Relaxed crystal structures

NaFeC2 (Amm2), relaxed in r2SCAN:
{"group": "Amm2", "cell": {"a": 3.681, "b": 4.695, "c": 6.029}, "sites": [["Na", "2a", 0, 0, 0], ["Fe", "2b", 0.5, 0, 0.612], ["C", "4e", 0.5, 0.1395, 0.2907]]}

TaFeC (P4/nmm), relaxed in r2SCAN:
{"group": "P4/nmm", "origin": 2, "cell": {"a": 3.125, "c": 7.139}, "sites": [["Fe", "2c", 0.25, 0.25, 0.076], ["C", "2c", 0.25, 0.25, 0.3541], ["Ta", "2c", 0.25, 0.25, 0.6574]]}

VFeC (P4/nmm), relaxed in r2SCAN:
{"group": "P4/nmm", "origin": 2, "cell": {"a": 2.932, "c": 7.107}, "sites": [["Fe", "2c", 0.25, 0.25, 0.0871], ["C", "2c", 0.25, 0.25, 0.3575], ["V", "2c", 0.25, 0.25, 0.6378]]}

Mn3FeC2 (Pm), relaxed in r2SCAN:
{"group": "Pm", "cell": {"a": 4.824, "b": 2.861, "c": 4.416, "beta": 89.64}, "sites": [["Fe", "1a", 0.66, 0, 0.248], ["Mn", "1a", 0.3381, 0, 0.7354], ["Mn", "1b", 0.8335, 0.5, 0.7545], ["Mn", "1b", 0.1646, 0.5, 0.2332], ["C", "1a", -0.0017, 0, -0.0067], ["C", "1b", 0.5017, 0.5, 0.4881]]}

Mn5FeC3 (Cm), relaxed in r2SCAN:
{"group": "Cm", "cell": {"a": 4.912, "b": 8.445, "c": 4.405, "beta": 90.01}, "sites": [["Fe", "2a", 0.332, 0, 0.25], ["Mn", "4b", 0.8232, 0.1697, 0.2544], ["Mn", "2a", 0.6483, 0, 0.7655], ["Mn", "4b", 0.1607, 0.167, 0.755], ["C", "2a", -0.0071, 0, 0.0087], ["C", "4b", -0.0067, 0.3334, 0.5039]]}

Mn5FeC3 (P2/m), relaxed in r2SCAN:
{"group": "P2/m", "cell": {"a": 4.785, "b": 8.684, "c": 4.494, "beta": 89.6}, "sites": [["Fe", "2m", 0.6607, 0, 0.264], ["Mn", "4o", 0.676, 0.3326, 0.2733], ["Mn", "2n", 0.8233, 0.5, 0.7748], ["Mn", "4o", 0.8271, 0.164, 0.7704], ["C", "1a", 0, 0, 0], ["C", "2i", 0, 0.332, 0], ["C", "1h", 0.5, 0.5, 0.5], ["C", "2l", 0.5, 0.1654, 0.5]]}

MnFeC (P2/m), relaxed in r2SCAN:
{"group": "P2/m", "cell": {"a": 4.854, "b": 2.815, "c": 4.335, "beta": 89.78}, "sites": [["Fe", "2m", 0.6537, 0, 0.2479], ["Mn", "2n", 0.8378, 0.5, 0.7559], ["C", "1a", 0, 0, 0], ["C", "1h", 0.5, 0.5, 0.5]]}

Mn5FeC3 (Pmn21), relaxed in r2SCAN:
{"group": "Pmn2_1", "cell": {"a": 8.687, "b": 4.488, "c": 4.783}, "sites": [["Fe", "2a", 0, 0.0226, 0.665], ["Mn", "4b", 0.3336, 0.0183, 0.6671], ["Mn", "2a", 0, 0.4865, 0.3272], ["Mn", "4b", 0.3347, 0.4768, 0.3195], ["C", "2a", 0, 0.7537, -0.0066], ["C", "4b", 0.3334, 0.7491, -0.0057]]}

Mn5FeC3 (P21), relaxed in r2SCAN:
{"group": "P2_1", "cell": {"a": 5.598, "b": 4.451, "c": 7.582, "beta": 101.32}, "sites": [["Fe", "2a", 0.2973, 0.25, 0.2212], ["Mn", "2a", 0.798, 0.269, 0.2231], ["Mn", "2a", 0.1464, 0.2531, 0.5534], ["Mn", "2a", 0.6457, 0.2648, 0.5573], ["Mn", "2a", 0.4813, 0.2391, 0.89], ["Mn", "2a", 0.9753, 0.2741, 0.8879], ["C", "2a", 0.2493, 0.0094, 0], ["C", "2a", 0.0695, 0.0102, 0.333], ["C", "2a", 0.4302, 0.0062, 0.6655]]}
